Relaxed surfaces of Y4Hf4N9 (Immm)

Miller indices refer to the conventional cell with roughly a = 3.3 Å, b = 14.1 Å, c = 9.9 Å. A slab's termination, or an adsorbate's site, needn't be the most stable one. Unless it was free, the lattice is the bulk crystal's, which may come from another functional.

A (103) slab (20 Hf, 45 N and 20 Y atoms), relaxed in r2SCAN:
85
Lattice="9.9833 0 0 0.1628 9.982 0 0 0 25.4492" pbc="T T F"
N 8.131 7.999 7.631
Y 3.286 0.007 7.985
Y 0.061 3.285 7.985
N 5.019 4.938 8.032
N 8.237 4.942 8.022
Hf 6.714 6.606 8.008
Y 10.031 6.891 7.96
N 5.075 8.156 8.022
Y 7.054 9.917 7.96
N 5.028 1.834 8.136
N 8.175 1.903 8.061
N 1.916 4.997 8.136
N 2.037 8.142 8.061
N 1.943 1.912 8.239
Hf 6.725 3.349 8.185
Hf 3.442 3.387 8.219
Hf 3.459 6.669 8.185
N 6.57 6.464 10.042
N 6.573 0.192 10.292
Y 8.47 1.604 10.341
N 3.433 3.378 10.308
N 6.638 3.373 10.283
N 0.3 6.569 10.292
N 3.48 6.582 10.283
Y 1.742 8.443 10.341
N 3.401 0.17 10.388
Hf 5.087 1.646 10.36
Hf 1.755 1.726 10.355
N 0.225 3.397 10.388
Hf 5.105 5.022 10.383
Hf 1.728 5.059 10.36
Y 8.408 5.194 10.402
Y 5.33 8.323 10.402
N 0.304 0.299 10.693
N 4.919 4.84 12.413
N 5.003 1.744 12.625
N 1.825 4.974 12.625
Y 6.816 0.023 12.697
Hf 3.441 0.087 12.725
N 1.792 1.763 12.725
Hf 0.143 3.44 12.725
Hf 3.429 3.373 12.681
N 8.664 4.926 12.725
Y 0.134 6.815 12.697
N 5.066 8.583 12.725
Hf 0.156 0.153 12.768
N 8.565 1.783 12.824
Y 6.752 3.504 12.752
Y 3.613 6.694 12.752
N 1.922 8.535 12.824
N 8.811 8.669 13.036
N 3.28 3.227 14.756
Y 8.4 5.186 15.047
Y 5.322 8.315 15.047
N 0.151 0.149 15.141
N 3.359 0.129 15.062
Hf 1.83 1.8 15.094
Y 5.098 1.923 15.108
Hf 8.481 1.881 15.089
N 0.184 3.357 15.062
Y 2.005 5.066 15.108
Hf 2.019 8.449 15.089
Hf 8.626 8.486 15.067
N 6.93 0.154 15.166
N 6.994 3.334 15.157
N 0.267 6.926 15.166
N 3.448 6.939 15.157
N 7.161 7.045 15.407
Hf 0.142 0.14 17.23
N 1.642 1.615 17.21
Hf 6.843 0.177 17.265
N 8.54 1.692 17.313
Hf 0.289 6.839 17.265
N 1.831 8.512 17.313
N 5.393 1.623 17.388
N 1.711 5.366 17.388
N 8.655 5.353 17.427
Hf 7.017 6.903 17.441
N 5.493 8.567 17.427
N 8.711 8.57 17.417
Y 3.524 0.241 17.464
Y 0.299 3.52 17.464
Y 6.677 3.591 17.489
Y 3.7 6.617 17.489
N 5.6 5.509 17.818

A (010) slab (8 Hf, 18 N and 8 Y atoms), relaxed in r2SCAN:
34
Lattice="3.3042 0 0 0 10.214 0 0 0 27.4325" pbc="T T F"
N 0 0 7.736
Y 1.652 1.608 7.99
N 0 3.608 8.016
N 0 6.606 8.016
Y 1.652 8.606 7.99
Hf 1.652 5.107 8.095
N 1.652 2.136 10.2
Hf 0 3.393 10.23
N 1.652 5.107 10.175
Hf 0 6.821 10.23
N 1.652 8.078 10.2
Y 1.652 1.65 12.458
N 0 3.542 12.454
N 0 6.672 12.454
Y 1.652 8.564 12.458
Hf 1.652 5.107 12.554
N 0 0 12.788
N 1.652 5.107 14.645
Hf 0 0 14.878
N 1.652 1.565 14.979
Y 0 3.457 14.975
Y 0 6.757 14.975
N 1.652 8.649 14.979
Hf 1.652 1.714 17.202
N 0 2.971 17.232
N 0 7.243 17.232
Hf 1.652 8.5 17.202
N 0 0 17.258
Hf 0 0 19.337
N 1.652 1.499 19.417
Y 0 3.499 19.443
Y 0 6.715 19.443
N 1.652 8.715 19.417
N 1.652 5.107 19.696

A (011) slab (16 Hf, 36 N and 16 Y atoms), relaxed in r2SCAN:
68
Lattice="6.6083 0 0 1.6521 8.6661 0 0 0 31.8723" pbc="T T F"
Y 6.594 0.122 7.904
Y 4.764 3.003 7.951
N 6.477 2.022 9.22
N 3.195 8.102 9.247
N 4.948 4.673 9.297
N 6.738 8.057 9.277
N 3.389 2.13 9.433
N 1.65 4.822 9.512
Y 4.96 6.879 10.041
Hf 1.73 1.142 10.382
Hf 6.655 3.975 10.381
Hf 4.943 1.064 10.507
Hf 3.234 4.013 10.462
Y 1.658 6.824 10.463
N 3.285 0.254 11.737
N 6.605 0.267 11.842
N 1.644 3.012 11.785
N 4.982 3.029 11.858
N 6.581 5.73 11.865
N 3.335 5.751 11.882
Hf 6.602 2.033 13.125
Hf 4.964 4.922 13.121
Hf 3.307 2.055 13.161
Hf 1.64 4.894 13.225
Y 6.594 7.849 13.322
Y 3.312 7.863 13.292
N 1.663 1.29 14.182
N 4.948 1.29 14.19
N 3.284 3.901 14.395
N 6.63 3.913 14.41
N 1.648 6.583 14.425
N 4.958 6.589 14.421
Y 1.645 2.759 15.91
Y 4.966 2.781 15.901
Y 3.311 5.908 15.963
Y 6.599 5.886 15.971
N 3.308 2.083 17.448
N 6.607 2.077 17.451
N 1.672 4.765 17.477
N 4.934 4.753 17.462
N 3.293 7.377 17.69
N 6.617 7.376 17.682
Y 4.97 0.817 18.55
Y 1.644 0.803 18.58
Hf 3.317 3.772 18.648
Hf 1.65 6.611 18.711
Hf 4.962 6.633 18.747
Hf 6.601 3.744 18.751
N 1.622 2.916 19.99
N 4.984 2.936 20.007
N 6.582 5.637 20.015
N 4.96 8.399 20.031
N 3.313 5.654 20.087
N 1.671 8.412 20.135
Y 3.298 1.842 21.409
Hf 1.722 4.653 21.411
Hf 6.621 7.602 21.366
Hf 4.91 4.691 21.491
Hf 3.227 7.524 21.49
Y 6.605 1.787 21.831
N 3.306 3.844 22.36
N 1.567 6.536 22.439
N 1.761 0.564 22.626
N 4.826 0.609 22.596
N 6.616 3.993 22.575
N 5.088 6.644 22.652
Y 6.801 5.663 23.921
Y 4.97 8.544 23.968
